Relaxed structures: InCl2Br

Shear strain was applied to InCl2Br between [010] and [001]. The strain is the decrease of the right angle between them, in hundredths of a radian. Indices refer to the conventional cell of the ordered crystal (C2/m). Only the atoms relaxed in the strained cells.

InCl2Br (C2/m), +1.5% shear strain between [010] and [001], relaxed in HSE06+D3 (VASP):
{"group": "P-1", "cell": {"a": 6.47, "b": 6.543, "c": 6.622, "alpha": 82.34, "beta": 61.02, "gamma": 72.55}, "sites": [["Br", "2i", 0.2272, 0.7492, 0.997], ["Cl", "2i", 0.0705, 0.2289, 0.3656], ["Cl", "2i", 0.4334, 0.2288, 0.641], ["In", "2i", 0.1673, 0, 0.6665]]}

InCl2Br (C2/m), +1.5% shear strain between [010] and [001], relaxed in rVV10 (our DFT code):
{"group": "P-1", "cell": {"a": 6.31, "b": 6.501, "c": 6.669, "alpha": 61.1, "beta": 82.0, "gamma": 71.8}, "sites": [["Br", "2i", 0.2669, 0.7605, 0.0025], ["Cl", "2i", 0.2429, 0.0736, 0.3591], ["Cl", "2i", 0.2433, 0.4304, 0.6464], ["In", "2i", 0, 0.8333, 0.3325]]}

InCl2Br (C2/m), +1.5% shear strain between [010] and [001], relaxed in r2SCAN+D3(BJ) (our DFT code):
{"group": "P-1", "cell": {"a": 6.383, "b": 6.436, "c": 6.588, "alpha": 61.03, "beta": 82.1, "gamma": 72.05}, "sites": [["Br", "2i", 0.2584, 0.766, 0.0027], ["Cl", "2i", 0.236, 0.0713, 0.3622], ["Cl", "2i", 0.2362, 0.431, 0.6438], ["In", "2i", 0, 0.8329, 0.3332]]}

InCl2Br (C2/m), +3% shear strain between [010] and [001], relaxed in HSE06+D3 (VASP):
{"group": "P-1", "cell": {"a": 6.47, "b": 6.543, "c": 6.609, "alpha": 83.08, "beta": 61.23, "gamma": 72.55}, "sites": [["Br", "2i", 0.2288, 0.7492, 0.994], ["Cl", "2i", 0.0683, 0.229, 0.3691], ["Cl", "2i", 0.4321, 0.2289, 0.6443], ["In", "2i", 0.1677, 0, 0.6665]]}

InCl2Br (C2/m), +3% shear strain between [010] and [001], relaxed in rVV10 (our DFT code):
{"group": "P-1", "cell": {"a": 6.311, "b": 6.501, "c": 6.656, "alpha": 61.31, "beta": 82.75, "gamma": 71.8}, "sites": [["Br", "2i", 0.2666, 0.759, 0.005], ["Cl", "2i", 0.2428, 0.0718, 0.362], ["Cl", "2i", 0.2435, 0.4291, 0.6491], ["In", "2i", 0.0001, 0.8328, 0.3325]]}

InCl2Br (C2/m), +3% shear strain between [010] and [001], relaxed in r2SCAN+D3(BJ) (our DFT code):
{"group": "P-1", "cell": {"a": 6.383, "b": 6.436, "c": 6.576, "alpha": 61.24, "beta": 82.85, "gamma": 72.05}, "sites": [["Br", "2i", 0.2582, 0.7644, 0.0054], ["Cl", "2i", 0.236, 0.0694, 0.3653], ["Cl", "2i", 0.2364, 0.4297, 0.6468], ["In", "2i", 0, 0.8324, 0.3332]]}

InCl2Br (C2/m), +4.5% shear strain between [010] and [001], relaxed in HSE06+D3 (VASP):
{"group": "P-1", "cell": {"a": 6.47, "b": 6.544, "c": 6.596, "alpha": 83.83, "beta": 61.44, "gamma": 72.55}, "sites": [["Br", "2i", 0.2305, 0.7494, 0.991], ["Cl", "2i", 0.0662, 0.2291, 0.3725], ["Cl", "2i", 0.4308, 0.2289, 0.6476], ["In", "2i", 0.1682, 0.0001, 0.6665]]}

InCl2Br (C2/m), +4.5% shear strain between [010] and [001], relaxed in rVV10 (our DFT code):
{"group": "P-1", "cell": {"a": 6.312, "b": 6.501, "c": 6.643, "alpha": 61.51, "beta": 83.49, "gamma": 71.79}, "sites": [["Br", "2i", 0.2661, 0.7572, 0.0074], ["Cl", "2i", 0.2427, 0.0699, 0.365], ["Cl", "2i", 0.2438, 0.4278, 0.6518], ["In", "2i", 0.0001, 0.8323, 0.3325]]}

InCl2Br (C2/m), +4.5% shear strain between [010] and [001], relaxed in r2SCAN+D3(BJ) (our DFT code):
{"group": "P-1", "cell": {"a": 6.384, "b": 6.436, "c": 6.563, "alpha": 61.45, "beta": 83.59, "gamma": 72.05}, "sites": [["Br", "2i", 0.2579, 0.7627, 0.0081], ["Cl", "2i", 0.236, 0.0674, 0.3685], ["Cl", "2i", 0.2366, 0.4284, 0.6497], ["In", "2i", 0, 0.8319, 0.3332]]}

InCl2Br (C2/m), +4.5% shear strain between [010] and [001], relaxed in LDA (CP2K):
{"group": "P-1", "cell": {"a": 6.163, "b": 6.333, "c": 6.486, "alpha": 61.59, "beta": 83.63, "gamma": 72.03}, "sites": [["Br", "2i", 0.2653, 0.7582, 0.0076], ["Cl", "2i", 0.244, 0.069, 0.3663], ["Cl", "2i", 0.2452, 0.4282, 0.6509], ["In", "2i", 0, 0.832, 0.3329]]}
